Relaxed surfaces of LaYAu3 (P4/nmm)

Miller indices refer to the conventional cell with roughly a = 3.8 Å, c = 16.7 Å. A slab's termination, or an adsorbate's site, needn't be the most stable one. Unless it was free, the lattice is the bulk crystal's, which may come from another functional.

A (110) slab (24 Au, 8 La and 8 Y atoms), relaxed in r2SCAN with the first 20 atoms held:
40
Lattice="5.2957 0 0 0 16.7171 0 0 0 23.5835" pbc="T T F"
Au 2.648 0.785 10.468
Y 0 2.223 10.468
Au 2.648 3.856 10.468
La 0 5.935 10.468
Au 2.648 7.584 10.468
Au 0 9.133 10.468
La 2.648 10.782 10.468
Au 0 12.862 10.468
Y 2.648 14.494 10.468
Au 0 15.932 10.468
Au 0 0.785 13.116
Y 2.648 2.223 13.116
Au 0 3.856 13.116
La 2.648 5.935 13.116
Au 0 7.584 13.116
Au 2.648 9.133 13.116
La 0 10.782 13.116
Au 2.648 12.862 13.116
Y 0 14.494 13.116
Au 2.648 15.932 13.116
La 2.648 6.014 7.756
Au 0 7.582 7.834
Au 2.648 9.135 7.834
La 0 10.703 7.756
Au 0 0.803 7.853
Y 2.648 2.181 7.899
Y 0 14.536 7.899
Au 2.648 15.914 7.853
Au 0 3.924 8.088
Au 2.648 12.794 8.088
Au 2.648 3.924 15.495
Au 0 12.794 15.495
Au 2.648 0.803 15.73
Y 0 2.181 15.684
Au 2.648 7.582 15.749
Au 0 9.135 15.749
Y 2.648 14.536 15.684
Au 0 15.914 15.73
La 0 6.014 15.828
La 2.648 10.703 15.828

A (105) slab (30 Au, 10 La and 10 Y atoms), relaxed in r2SCAN:
50
Lattice="3.7446 0 0 0 25.1001 0 0 0 26.0989" pbc="T T F"
Au 2.808 9.617 7.746
Au 0.936 7.178 7.848
La 2.808 4.681 8.046
La 0.936 12.282 7.972
Au 0.936 21.998 8.122
Au 2.808 19.675 8.178
Y 2.808 24.409 8.171
Au 0.936 1.796 8.28
Y 0.936 17.355 8.414
Au 2.808 14.825 8.514
La 0.936 9.321 10.183
Au 2.808 6.838 10.335
Au 0.936 4.365 10.46
Au 2.808 12.173 10.544
Y 2.808 21.646 10.453
Au 0.936 24.187 10.535
Au 2.808 16.973 10.7
Au 0.936 19.307 10.704
La 2.808 1.836 10.764
Y 0.936 14.604 10.832
La 0.936 6.565 12.774
Au 2.808 4.106 12.9
Au 0.936 21.413 12.942
Au 0.936 16.625 13.04
Y 2.808 18.956 13.024
Y 0.936 11.691 13.075
Au 2.808 14.023 13.059
Au 0.936 1.442 13.198
Au 2.808 9.234 13.157
La 2.808 24.083 13.325
La 0.936 3.711 15.335
Y 2.808 16.044 15.267
Au 2.808 11.341 15.395
Au 0.936 13.675 15.399
Au 2.808 1.182 15.639
Au 2.808 6.461 15.564
Y 0.936 9.001 15.645
Au 0.936 18.474 15.554
Au 0.936 23.81 15.764
La 2.808 21.327 15.916
Au 0.936 15.822 17.584
Y 2.808 13.292 17.685
Au 2.808 3.752 17.819
Y 0.936 6.239 17.928
Au 0.936 10.972 17.921
Au 2.808 8.65 17.977
La 0.936 0.866 18.053
La 2.808 18.365 18.127
Au 2.808 23.47 18.251
Au 0.936 21.031 18.353

A (213) slab (42 Au, 14 La and 14 Y atoms), relaxed in r2SCAN:
70
Lattice="8.3732 0 0 -1.6746 17.4557 0 0 0 26.5163" pbc="T T F"
Au 6.54 10.728 7.799
Au 7.43 1.928 7.966
La 0.535 12.623 8.213
Y 1.385 3.59 8.444
La 6.536 7.452 8.608
Au 3.955 5.331 8.833
Au 3.095 14.514 8.877
Y 5.548 16.438 8.865
Au 0.384 9.505 9.057
Au 1.289 0.635 9.229
Au 2.832 11.114 9.406
Au 3.75 2.329 9.536
La 5.401 12.711 9.721
Y 6.29 3.837 9.82
La 2.763 7.908 9.93
Au -0.571 14.926 10.122
Au 0.251 5.726 10.19
Y 2.007 16.842 10.283
Au 5.306 9.582 10.373
Au 6.176 0.983 10.633
Au -0.414 11.63 11.059
Au 0.447 2.836 11.156
Y 2.969 4.478 11.475
Au 5.612 6.276 11.556
La 2.106 13.301 11.554
Au 4.7 15.515 11.617
La -0.418 8.524 11.868
Y -1.262 17.376 11.967
Au 2.2 10.154 12.101
Au 2.962 1.536 12.317
Au 5.47 3.269 12.61
Au 4.654 11.974 12.651
Y -0.442 4.954 13.038
La -1.278 13.88 13.105
Au 1.272 16.036 13.133
Au 2.077 6.721 13.383
La 4.628 8.878 13.411
Y 5.466 0.347 13.478
Au 7.927 2.033 13.906
Au 7.068 10.783 13.866
Au 2.062 3.765 14.2
Au 1.15 12.603 14.416
Y 4.612 5.381 14.549
La 3.767 14.233 14.648
Au 7.022 7.243 14.899
Y 2.055 0.824 15.042
La 1.243 9.457 14.962
Au 6.111 16.481 14.96
Au 4.577 2.466 15.361
Au 3.763 11.128 15.458
Au 7.221 4.319 15.883
Au 6.417 13.176 16.143
Y 1.343 5.915 16.233
Au 3.099 17.031 16.326
Au 3.92 7.831 16.394
La 0.587 14.849 16.586
Y 7.108 1.465 16.696
La 6.322 10.047 16.795
Au 1.274 2.973 16.981
Au 0.517 11.644 17.11
Au 3.735 4.667 17.288
Au 2.966 13.252 17.46
Au 0.254 8.244 17.639
Y 6.175 6.32 17.651
Au -0.606 17.427 17.683
La 5.187 15.305 17.908
Y 3.639 1.711 18.073
La 2.814 10.135 18.303
Au 5.967 3.374 18.551
Au 5.183 12.03 18.717

A (213) slab (66 Au, 22 La and 22 Y atoms), relaxed in r2SCAN:
110
Lattice="8.3732 0 0 -1.6746 17.4557 0 0 0 32.9314" pbc="T T F"
Au 6.581 10.671 7.771
Au 7.45 1.938 7.959
La 0.581 12.561 8.177
Y 1.412 3.576 8.468
La 6.532 7.404 8.634
Au 3.092 14.549 8.844
Au 3.97 5.303 8.878
Y 5.534 16.472 8.871
Au 0.41 9.432 9.045
Au 1.305 0.614 9.235
Au 2.842 11.05 9.458
Au 3.758 2.31 9.586
La 5.397 12.697 9.611
Y 6.306 3.803 9.861
La 2.778 7.872 10.009
Au -0.543 14.947 10.009
Au 0.264 5.693 10.223
Y 2.022 16.844 10.333
Au 5.322 9.576 10.365
Au 6.184 0.98 10.709
Au -0.405 11.581 10.96
Au 0.477 2.81 11.17
Y 2.986 4.45 11.523
La 2.129 13.299 11.491
Au 5.616 6.237 11.585
Au 4.663 15.549 11.631
La -0.43 8.493 11.888
Y -1.252 17.373 11.986
Au 2.136 10.162 12.192
Au 2.955 1.521 12.385
Au 4.671 11.945 12.538
Au 5.474 3.252 12.674
La -1.277 13.82 12.935
Y -0.429 4.909 13.057
Au 1.246 16.042 13.176
Au 2.073 6.757 13.27
La 4.611 8.87 13.394
Y 5.445 0.345 13.564
Au 7.104 10.752 13.819
Au 7.949 2.01 13.942
Au 2.087 3.75 14.268
Au 1.209 12.459 14.294
Y 4.609 5.393 14.616
La 3.763 14.237 14.625
Au 6.268 16.494 14.807
Au 7.1 7.218 14.893
La 1.254 9.412 15.1
Y 2.09 0.859 15.161
Au 3.787 11.163 15.37
Au 4.607 2.495 15.501
Au 7.116 4.236 15.848
Au 6.287 12.973 15.838
Y 1.263 5.887 16.193
La 0.413 14.781 16.223
Au 2.929 16.964 16.439
Au 3.77 7.722 16.492
Y 7.11 1.343 16.738
La 6.286 9.905 16.709
Au 1.257 2.994 17.084
Au 0.411 11.712 17.094
Au 3.767 4.734 17.43
Au 2.911 13.522 17.561
Y 6.284 6.371 17.77
La 5.445 15.273 17.832
Au 1.273 0.012 18.038
Au 0.431 8.191 18.124
Y 3.764 1.837 18.315
La 2.936 10.448 18.306
Au 5.489 12.226 18.637
Au 6.286 3.479 18.663
Au 0.424 5.22 18.99
Au -0.405 13.933 19.113
Y 2.928 6.885 19.368
La 2.087 15.815 19.538
Au 6.301 0.473 19.662
Au 5.453 8.644 19.756
Y 0.429 2.32 19.874
La -0.398 10.865 19.997
Au 2.899 3.977 20.257
Au 2.028 12.741 20.394
Au 5.418 5.709 20.547
Au 4.562 14.523 20.739
Y -0.423 7.312 20.945
La -1.245 16.192 21.043
Au 2.757 0.993 21.347
Au 2.036 9.136 21.3
Y 5.387 2.78 21.409
La 4.569 11.386 21.44
Au 7.896 4.42 21.762
Au 7.104 13.105 21.971
Au 2.189 6.25 22.222
Y 4.676 7.841 22.599
Au 1.377 15.11 22.566
Au 8.109 1.537 22.709
Au 7.242 9.738 22.923
La 3.921 16.813 22.922
Y 2.067 3.427 23.07
Au 4.615 4.919 23.345
La 1.301 11.988 23.321
Au 3.857 13.635 23.474
Au 7.068 6.616 23.697
Au 6.289 15.254 23.886
Au 4.403 1.926 24.054
Y 1.165 8.214 24.06
Au 3.606 10.137 24.088
La 0.166 17.282 24.297
Y 6.961 3.653 24.464
La 6.117 12.124 24.754
Au 0.923 5.291 24.973
Au 0.118 14.014 25.161

A (113) slab (30 Au, 10 La and 10 Y atoms), relaxed in r2SCAN:
50
Lattice="5.2957 0 0 2.6478 18.5084 0 0 0 28.5158" pbc="T T F"
Au 5.3 9.885 8.231
Y 2.651 11.302 8.71
Au 2.645 5.222 8.764
La 5.294 6.891 9.074
Au 5.299 12.644 9.222
La 5.298 1.387 9.646
Au 2.653 14.071 9.867
Au 2.65 2.71 10.158
Au 2.647 8.707 10.385
Y 5.3 15.371 10.388
Au 5.296 4.268 10.815
Y 5.296 10.194 11.033
Au 2.652 16.953 11.199
La 2.648 5.705 11.647
Au 2.649 11.514 11.602
La 2.65 0.244 12.081
Au 5.296 7.436 12.2
Au 5.298 12.993 12.192
Au 5.297 1.786 12.648
Y 2.651 14.311 12.81
Au 5.297 15.772 13.338
Au 2.648 3.131 13.406
Y 2.646 9.04 13.358
Au 5.294 10.372 13.974
La 5.295 4.614 14.095
La 2.649 17.629 14.421
Au 2.65 11.872 14.541
Au 2.648 0.603 15.11
Au 2.646 6.471 15.178
Y 5.297 13.203 15.158
Y 5.293 7.933 15.706
Au 5.295 1.948 15.868
Au 2.645 9.25 16.324
Au 2.648 14.808 16.316
La 2.646 3.49 16.435
Au 5.295 10.73 16.914
La 5.296 16.538 16.869
Au 5.291 5.29 17.316
Y 2.647 12.05 17.483
Au 2.648 17.976 17.701
Y 2.644 6.872 18.128
Au 5.297 13.536 18.131
Au 2.646 1.025 18.357
Au 5.291 8.173 18.648
La 5.294 2.348 18.869
Au 2.645 9.6 19.294
La 2.65 15.352 19.442
Y 5.293 10.941 19.805
Au 5.299 17.022 19.751
Au 2.643 12.359 20.285

A (113) slab (48 Au, 16 La and 16 Y atoms), relaxed in r2SCAN:
80
Lattice="5.2957 0 0 2.6478 18.5084 0 0 0 35.6905" pbc="T T F"
Au 5.3 9.93 8.25
Au 2.635 5.249 8.72
Y 2.653 11.34 8.738
La 5.285 6.922 9.03
Au 5.301 12.676 9.273
La 5.303 1.371 9.613
Au 2.654 14.103 9.904
Au 2.654 2.714 10.094
Au 2.653 8.732 10.379
Y 5.302 15.392 10.456
Au 5.292 4.273 10.746
Y 5.3 10.208 11.055
Au 2.655 16.96 11.17
La 2.643 5.702 11.606
Au 2.653 11.519 11.639
La 2.654 0.289 12.075
Au 5.29 7.416 12.13
Au 5.302 12.998 12.253
Au 5.301 1.845 12.59
Y 2.654 14.303 12.858
Au 2.649 3.161 13.422
Y 2.65 9.036 13.357
Au 5.302 15.774 13.442
La 5.296 4.668 14.035
Au 5.299 10.366 13.99
La 2.653 17.677 14.365
Au 2.653 11.822 14.595
Au 2.652 0.622 15.141
Au 2.649 6.465 15.071
Y 5.3 13.139 15.241
Au 5.297 2.048 15.726
Y 5.296 7.955 15.708
Au 2.649 14.636 15.944
Au 2.649 9.266 16.336
La 2.648 3.5 16.498
La 5.297 16.497 16.819
Au 5.299 10.686 17.006
Au 5.291 5.353 17.342
Au 2.649 17.983 17.48
Y 2.651 12 17.591
Y 2.644 6.834 18.1
Au 2.647 0.851 18.21
Au 5.3 13.481 18.349
Au 5.292 8.148 18.684
La 5.295 2.337 18.871
La 2.648 15.334 19.193
Au 2.647 9.568 19.355
Au 2.647 4.198 19.747
Y 5.295 10.879 19.983
Au 5.294 16.786 19.964
Y 5.291 5.695 20.45
Au 2.643 18.212 20.55
Au 2.646 12.369 20.619
Au 2.643 7.012 21.096
La 2.643 1.157 21.325
Au 5.293 8.468 21.7
La 5.296 14.167 21.655
Au 5.29 3.06 22.249
Y 2.645 9.798 22.333
Au 2.647 15.673 22.269
Y 2.641 4.531 22.832
Au 5.291 16.989 23.101
Au 5.289 5.836 23.438
La 5.29 0.037 23.616
Au 5.301 11.419 23.56
Au 2.643 7.315 24.051
La 2.652 13.132 24.084
Au 2.641 1.874 24.521
Y 5.291 8.626 24.635
Au 5.299 14.561 24.945
Y 5.289 3.442 25.234
Au 2.643 10.102 25.312
Au 2.642 16.12 25.597
Au 2.641 4.732 25.787
La 5.288 17.463 26.078
Au 5.291 6.158 26.418
La 5.306 11.912 26.66
Y 2.643 7.494 26.952
Au 2.661 13.585 26.971
Au 5.291 8.904 27.441

A (116) slab (36 Au, 12 La and 12 Y atoms), relaxed in r2SCAN with the first 22 atoms held:
60
Lattice="5.2957 0 0 0 23.0621 0 0 0 26.6558" pbc="T T F"
La 2.648 5.079 11.158
La 0 20.98 11.659
Y 0 9.594 11.796
Au 2.648 2.06 11.942
Au 2.648 13.599 11.949
Au 0 17.649 12.145
Au 0 6.587 12.591
Au 2.648 10.637 12.787
Au 2.648 22.175 12.794
Y 0 14.641 12.94
La 0 3.255 13.078
La 2.648 19.156 13.578
Y 2.648 7.77 13.716
Au 0 0.236 13.862
Au 0 11.775 13.868
Au 2.648 15.825 14.065
Au 2.648 4.763 14.511
Au 0 8.813 14.707
Au 0 20.351 14.713
Y 2.648 12.817 14.859
La 2.648 1.431 14.997
La 0 17.332 15.497
La 0 1.823 7.923
Y 0 13.226 8.151
Au 2.648 5.502 8.253
Au 2.648 16.994 8.337
Au 0 21.515 8.674
Au 2.648 2.66 8.932
Au 2.648 14.146 8.875
La 0 7.083 9.001
Au 0 10.267 8.951
Y 0 18.319 9.103
La 2.648 22.707 9.718
Au 0 4.1 9.947
Y 2.648 11.33 9.878
Au 0 15.473 9.984
Au 2.648 19.375 10.384
Au 2.648 8.3 10.748
Au 0 1.018 10.806
Au 0 12.494 10.93
Y 2.648 16.435 11.071
Y 0 5.976 15.585
Au 2.648 9.917 15.726
Au 2.648 21.393 15.85
Au 0 14.111 15.907
Au 0 3.036 16.272
Au 2.648 6.938 16.671
Au 2.648 18.312 16.709
Y 0 11.081 16.778
La 0 22.766 16.937
Y 2.648 4.093 17.553
Au 2.648 12.145 17.705
La 2.648 15.328 17.655
Au 0 19.752 17.724
Au 0 8.265 17.78
Au 2.648 0.896 17.982
Au 0 5.417 18.318
Au 0 16.909 18.403
Y 2.648 9.186 18.505
La 2.648 20.589 18.733

A (104) slab (24 Au, 8 La and 8 Y atoms), relaxed in r2SCAN with the first 16 atoms held:
40
Lattice="3.7446 0 0 0 22.4458 0 0 0 26.4485" pbc="T T F"
Au 2.808 2.707 11.349
La 0.936 22.354 11.355
Au 2.808 19.878 11.65
Au 0.936 17.474 12.01
Au 0.936 12.198 12.311
La 2.808 14.997 12.305
Y 2.808 9.733 12.616
Au 0.936 7.413 13.051
Au 2.808 4.994 13.398
Y 0.936 2.673 13.832
Au 2.808 0.208 14.137
La 0.936 19.856 14.144
Au 2.808 17.379 14.439
Au 0.936 14.975 14.799
Au 0.936 9.7 15.1
La 2.808 12.498 15.093
Au 2.808 9.641 8.044
Y 0.936 7.451 8.356
La 0.936 2.445 8.65
Au 2.808 5.001 8.806
Au 2.808 22.324 8.841
Au 0.936 20.046 9.15
La 2.808 17.593 9.522
Y 2.808 12.259 9.862
Au 0.936 14.759 9.862
Au 0.936 9.948 10.221
Au 2.808 7.445 10.667
Y 0.936 5.128 11.125
Y 2.808 7.279 15.323
Au 0.936 4.962 15.782
Au 2.808 2.459 16.228
Y 0.936 0.148 16.587
Au 2.808 20.093 16.587
La 0.936 17.26 16.926
Au 2.808 14.807 17.298
Au 0.936 7.406 17.642
Au 0.936 12.529 17.607
La 2.808 9.962 17.799
Y 2.808 4.955 18.093
Au 0.936 2.765 18.404

A (001) slab (6 Au, 2 La and 2 Y atoms), relaxed in r2SCAN:
10
Lattice="3.7446 0 0 0 3.7446 0 0 0 30.8072" pbc="T T F"
Au 0.936 0.936 7.875
La 2.808 2.808 9.472
Au 0.936 0.936 11.54
Y 2.808 2.808 13.195
Au 0.936 0.936 14.606
Au 2.808 2.808 16.201
Y 0.936 0.936 17.612
Au 2.808 2.808 19.267
La 0.936 0.936 21.335
Au 2.808 2.808 22.933

A (323) slab (66 Au, 22 La and 22 Y atoms), relaxed in r2SCAN with the first 40 atoms held:
110
Lattice="13.5014 0 0 2.0771 17.0049 0 0 0 26.6479" pbc="T T F"
Au 1.298 5.075 11.341
Y 11.684 15.914 11.434
La 3.895 7.215 11.471
Au 12.203 0.418 11.681
Au 6.491 8.93 11.679
Au 1.298 2.056 11.904
Au 9.087 10.549 11.906
La 11.684 12.264 12.114
Y 3.895 3.565 12.151
Au 14.28 14.404 12.244
Au 6.491 5.265 12.362
La 9.087 7.405 12.492
Y 3.375 16.104 12.455
Au 3.895 0.608 12.702
Au 11.684 9.12 12.7
Au 6.491 2.246 12.925
Au 14.28 10.739 12.927
La 3.375 12.454 13.135
Y 9.087 3.755 13.172
Au 5.972 14.594 13.265
Au 11.684 5.455 13.383
La 14.28 7.595 13.513
Y 8.568 16.294 13.476
Au 9.087 0.798 13.723
Au 3.375 9.311 13.721
Au 11.684 2.437 13.946
Au 5.972 10.929 13.948
Y 0.779 3.946 14.193
La 8.568 12.645 14.156
Au 11.165 14.785 14.286
Au 3.375 5.646 14.404
La 5.972 7.785 14.534
Y 13.761 16.484 14.497
Au 0.779 0.989 14.744
Au 8.568 9.501 14.742
Au 3.375 2.627 14.967
Au 11.165 11.12 14.969
Y 5.972 4.136 15.214
La 13.761 12.835 15.177
Au 2.856 14.975 15.307
Au 2.198 9.84 7.895
Au 7.894 1.419 7.988
La 4.619 11.654 8.084
Y 10.322 2.948 8.305
La 1.994 6.664 8.367
Y 9.707 15.45 8.503
Au 13.007 4.551 8.613
Au 7.318 13.496 8.573
Au 4.559 8.417 8.675
Au 12.336 16.907 8.699
Au 7.039 10.075 8.902
Au 12.774 1.513 8.955
La 9.705 11.646 8.96
Y 1.878 2.93 9.172
La 7.075 6.887 9.304
Y 14.812 15.541 9.45
Au 12.143 13.856 9.454
Au 4.303 4.826 9.558
Au 9.523 8.63 9.642
Au 3.863 17.001 9.666
Au 4.406 1.65 9.906
Au 12.132 10.071 9.919
La 14.677 11.746 9.968
Y 6.952 3.168 10.108
La 12.028 6.961 10.244
Au 3.746 13.858 10.271
Au 9.442 4.894 10.401
Y 6.41 15.691 10.374
Au 1.176 8.583 10.518
Au 6.902 0.217 10.637
Au 3.896 10.437 10.838
Au 9.601 1.89 10.957
Y 12.221 3.4 11.219
La 6.53 12.095 11.195
Au 9.162 14.166 11.154
Y 5.435 16.649 15.429
Au 8.493 5.884 15.493
La 11.125 7.954 15.453
Au 5.977 1.155 15.691
Au 13.76 9.612 15.81
Au 8.677 2.827 16.011
Au 2.978 11.467 16.13
Au 8.213 15.156 16.246
Y 11.245 4.358 16.274
Au 13.91 6.192 16.377
La 5.628 13.089 16.404
Y 10.703 16.882 16.54
Au 11.172 1.395 16.742
La 2.979 8.304 16.68
Au 5.523 9.978 16.729
Au 13.793 3.049 16.982
Au 8.133 11.419 17.006
Au 13.353 15.223 17.09
Y 2.843 4.509 17.198
Au 5.513 6.194 17.194
La 10.58 13.162 17.344
Y 0.199 0.115 17.476
Au 2.805 1.532 17.693
La 7.95 8.404 17.688
Au 10.616 9.975 17.746
Au 5.32 3.143 17.949
Au 13.096 11.633 17.973
Au 4.649 15.498 18.035
Y 7.949 4.6 18.145
Au 10.338 6.553 18.075
Y 5.257 0.097 18.343
La 2.161 13.386 18.281
La 13.037 8.396 18.564
Au 7.685 1.625 18.66
Au 1.956 10.21 18.752

A (111) slab (24 Au, 8 La and 8 Y atoms), relaxed in r2SCAN with the first 16 atoms held:
40
Lattice="5.2957 0 0 2.6478 16.9255 0 0 0 25.8456" pbc="T T F"
Au 2.648 16.665 10.906
Y 2.648 1.16 11.131
Au 5.296 2.772 11.386
La 2.648 4.827 11.712
Au 5.296 6.455 11.969
Au 2.648 7.985 12.212
La 5.296 9.613 12.47
Au 2.648 11.668 12.795
Y 5.296 13.28 13.05
Au 2.648 14.701 13.276
Au 5.296 16.251 13.521
Y 5.296 0.746 13.746
Au 2.648 2.358 14.001
La 5.296 4.413 14.327
Au 2.648 6.04 14.585
Au 5.296 7.571 14.827
Y 5.296 14.131 8.067
Au 2.648 15.39 8.161
Au 2.648 0.133 8.349
Y 5.296 1.502 8.595
Au 2.648 3.202 9.045
La 5.296 5.341 9.055
Au 2.648 6.886 9.368
Au 5.296 8.416 9.601
La 2.648 9.999 9.675
Au 5.296 12.021 10.254
Y 2.648 13.651 10.514
Au 5.296 15.12 10.747
La 2.648 9.208 14.982
Au 5.296 11.23 15.316
Y 2.648 12.906 15.737
Au 5.296 14.291 15.851
Au 2.648 15.873 16.096
Y 2.648 0.326 16.286
Au 5.296 2.074 16.365
La 2.648 4.142 17.041
Au 5.296 5.712 17.164
Au 2.648 7.246 17.42
Au 2.648 10.52 17.579
La 5.296 8.811 17.7

A (111) slab (24 Au, 8 La and 8 Y atoms), relaxed in r2SCAN with the first 16 atoms held:
40
Lattice="5.2957 0 0 2.6478 16.9255 0 0 0 25.7756" pbc="T T F"
Au 2.648 14.701 10.916
Au 5.296 16.251 11.161
Y 5.296 0.746 11.386
Au 2.648 2.358 11.642
La 5.296 4.413 11.967
Au 2.648 6.04 12.225
Au 5.296 7.571 12.467
La 2.648 9.199 12.725
Au 5.296 11.253 13.05
Y 2.648 12.866 13.306
Au 5.296 14.286 13.531
Au 2.648 15.836 13.776
Y 2.648 0.332 14.001
Au 5.296 1.944 14.257
La 2.648 3.998 14.582
Au 5.296 5.626 14.84
Au 5.296 12.197 8.146
Y 2.648 13.691 8.201
Au 5.296 15.117 8.356
Au 2.648 16.66 8.596
Y 2.648 1.112 8.855
Au 5.296 2.793 9.302
La 2.648 4.912 9.294
Au 5.296 6.447 9.624
La 5.296 9.576 9.844
Au 2.648 7.98 9.858
Au 2.648 11.623 10.532
Y 5.296 13.255 10.758
Au 2.648 7.172 15.088
La 5.296 8.818 15.236
Au 2.648 10.782 15.616
Y 5.296 12.496 15.912
Au 2.648 13.85 16.116
Au 5.296 15.44 16.354
Y 2.648 16.818 16.526
Au 2.648 1.661 16.617
La 5.296 3.698 17.267
Au 2.648 5.281 17.421
Au 5.296 6.9 17.627
La 2.648 8.334 17.87

A (322) slab (60 Au, 20 La and 20 Y atoms), relaxed in r2SCAN with the first 39 atoms held:
100
Lattice="13.5014 0 0 -3.1157 16.8456 0 0 0 26.1388" pbc="T T F"
Au 3.375 8.774 11.104
Y 0.779 3.391 11.25
Y 8.568 15.76 11.283
Au 5.972 10.376 11.428
Au 0.779 0.406 11.621
Au 3.375 5.075 11.564
La 8.568 12.076 11.741
La 5.972 7.203 11.823
Au 3.375 2.027 11.943
Au -2.337 14.204 11.999
Au 8.568 8.902 12.135
Y 5.972 3.519 12.281
Y 0.26 15.888 12.313
Au 11.165 10.504 12.459
Au 8.568 5.203 12.595
Au 5.972 0.534 12.651
La 0.26 12.204 12.771
La 11.165 7.331 12.853
Au 8.568 2.155 12.973
Au 2.856 14.332 13.03
Au 0.26 9.03 13.166
Y 11.165 3.647 13.311
Y 5.452 16.016 13.344
Au 2.856 10.633 13.49
Au 0.26 5.331 13.625
Au 11.165 0.662 13.682
La 5.452 12.332 13.802
La 2.856 7.459 13.884
Au 0.26 2.283 14.004
Au 8.049 14.46 14.061
Au 5.452 9.158 14.196
Y 2.856 3.775 14.342
Y -2.856 16.144 14.375
Au 8.049 10.761 14.52
Au 2.856 0.79 14.713
Au 5.452 5.459 14.656
La 10.645 12.46 14.832
La 8.049 7.587 14.915
Au 5.452 2.412 15.035
Au 9.985 1.696 7.953
Y 6.818 15.561 8.293
Y 12.405 3.198 8.364
Au 4.186 9.935 8.396
Au 12.405 0.179 8.645
La 6.716 11.563 8.581
Au 1.594 4.747 8.784
La 4.019 6.839 8.759
Au 1.382 1.701 8.892
Au 6.635 8.432 9.063
Au 9.087 13.787 9.198
Y 3.979 3.073 9.269
Y -1.814 15.549 9.292
Au 9.154 10.058 9.431
Au 3.89 0.114 9.588
La 9.182 6.922 9.644
La -1.804 11.746 9.597
Au 6.405 4.935 9.773
Au 6.496 1.729 9.952
Au 11.65 8.675 10.074
Y 9.041 3.218 10.239
Au 0.648 13.897 10.225
Y 3.337 15.608 10.301
Au 0.716 10.203 10.433
Au 5.822 13.891 10.424
Au 9.021 0.236 10.55
Au 11.557 4.959 10.627
La 0.671 7.062 10.621
La 3.301 11.859 10.559
Au 11.681 1.921 10.965
Au -0.312 14.571 15.102
Au 10.663 9.214 15.291
Y 8.105 3.923 15.401
Y 2.375 16.288 15.432
Au 10.765 5.765 15.646
Au 8.062 0.926 15.67
Au -0.16 11.034 15.723
Au 5.049 14.634 15.868
Au 10.651 2.576 16.043
La -0.14 7.851 16.035
La 2.461 12.618 16.066
Au 2.41 9.511 16.189
Y -0.294 4.059 16.341
Au 2.414 5.727 16.436
Y 7.512 16.447 16.361
Au 5.012 10.96 16.557
Au 13.123 1.1 16.704
Au 10.105 14.731 16.873
La 7.501 12.629 16.995
Au 2.209 2.729 17.069
La 4.83 7.889 17.065
Y 4.845 4.058 17.299
Au 7.486 9.448 17.286
Au 7.222 5.99 17.377
Y -1.008 16.596 17.357
Au 9.969 11.036 17.543
Au 4.657 1.064 17.734
Au 1.301 14.906 17.905
La 9.937 7.812 17.993
La -1.061 12.82 17.974
Au -1.147 9.605 18.261

A (322) slab (60 Au, 20 La and 20 Y atoms), relaxed in r2SCAN with the first 38 atoms held:
100
Lattice="13.5014 0 0 -3.1157 16.8456 0 0 0 25.9794" pbc="T T F"
Au 3.895 9.992 11.09
Au 1.298 4.691 11.226
Au 12.203 0.022 11.283
La 6.491 11.692 11.403
La 3.895 6.819 11.485
Au 1.298 1.643 11.605
Au 9.087 13.82 11.661
Au 6.491 8.518 11.797
Y 3.895 3.135 11.943
Y -1.817 15.504 11.975
Au 9.087 10.12 12.121
Au 3.895 0.15 12.313
Au 6.491 4.819 12.257
La -1.817 11.82 12.433
La 9.087 6.947 12.515
Au 6.491 1.771 12.635
Au 0.779 13.948 12.692
Au 11.684 8.646 12.828
Y 9.087 3.263 12.973
Y 3.375 15.632 13.006
Au 0.779 10.248 13.152
Au 9.087 0.278 13.344
Au 11.684 4.947 13.287
La 0.779 7.075 13.546
La 3.375 11.948 13.464
Au 11.684 1.899 13.666
Au 5.972 14.076 13.723
Au 3.375 8.774 13.858
Y 0.779 3.391 14.004
Y 8.568 15.76 14.037
Au 5.972 10.376 14.182
Au 3.375 5.075 14.318
Au 0.779 0.406 14.375
La 8.568 12.076 14.495
La 5.972 7.203 14.577
Au 3.375 2.027 14.697
Au -2.337 14.204 14.753
Au 8.568 8.902 14.889
Y 10.468 2.81 8.098
Au 2.171 9.646 8.067
La 1.999 6.445 8.331
Au 7.245 16.595 8.31
La 4.593 11.408 8.363
Au -0.442 4.338 8.483
Au 12.882 1.309 8.65
Au 4.548 8.161 8.752
Y 1.938 2.687 8.937
Au 7.245 13.349 8.909
Au 7.024 9.772 9.04
Y 9.683 15.184 8.978
Au -1.221 16.561 9.248
La 7.069 6.589 9.291
La 9.658 11.376 9.26
Au 4.341 4.562 9.433
Au 4.442 1.335 9.615
Au 9.511 8.333 9.74
Y 6.95 2.854 9.945
Au -1.353 13.523 9.893
Y 1.318 15.214 9.965
Au -1.39 9.769 10.119
Au 9.423 4.562 10.234
La 12.013 6.63 10.216
La 1.183 11.401 10.288
Au 3.846 16.718 10.289
Au 9.537 1.532 10.523
Au 1.161 8.223 10.597
Au 3.772 13.515 10.679
Y 6.42 15.394 10.879
Y 12.236 3.036 11.025
Y 0.227 15.858 14.954
Y 6.043 3.5 15.101
Au 8.691 5.379 15.301
Au 11.302 10.671 15.382
Au 6.041 0.517 15.457
Au 8.616 2.177 15.69
La 11.28 7.494 15.692
Au 3.04 14.333 15.746
La 0.45 12.264 15.763
Au 0.352 9.126 15.86
Y 11.145 3.68 16.014
Y 5.513 16.04 16.035
Au 0.314 5.371 16.086
Au 2.952 10.562 16.239
Au 11.136 0.714 16.364
Au 8.122 14.332 16.547
Au 0.182 2.333 16.731
La 2.805 7.519 16.72
La 5.394 12.305 16.689
Au 5.438 9.123 16.939
Y 2.78 3.71 17.001
Y -2.977 16.208 17.043
Au 5.218 5.546 17.07
Au 7.915 10.733 17.227
Au 2.697 0.74 17.329
Au -0.596 14.556 17.497
La 7.87 7.486 17.616
La 10.464 12.45 17.648
Au 5.218 2.299 17.67
Au 10.292 9.249 17.913
Y 1.995 16.085 17.882
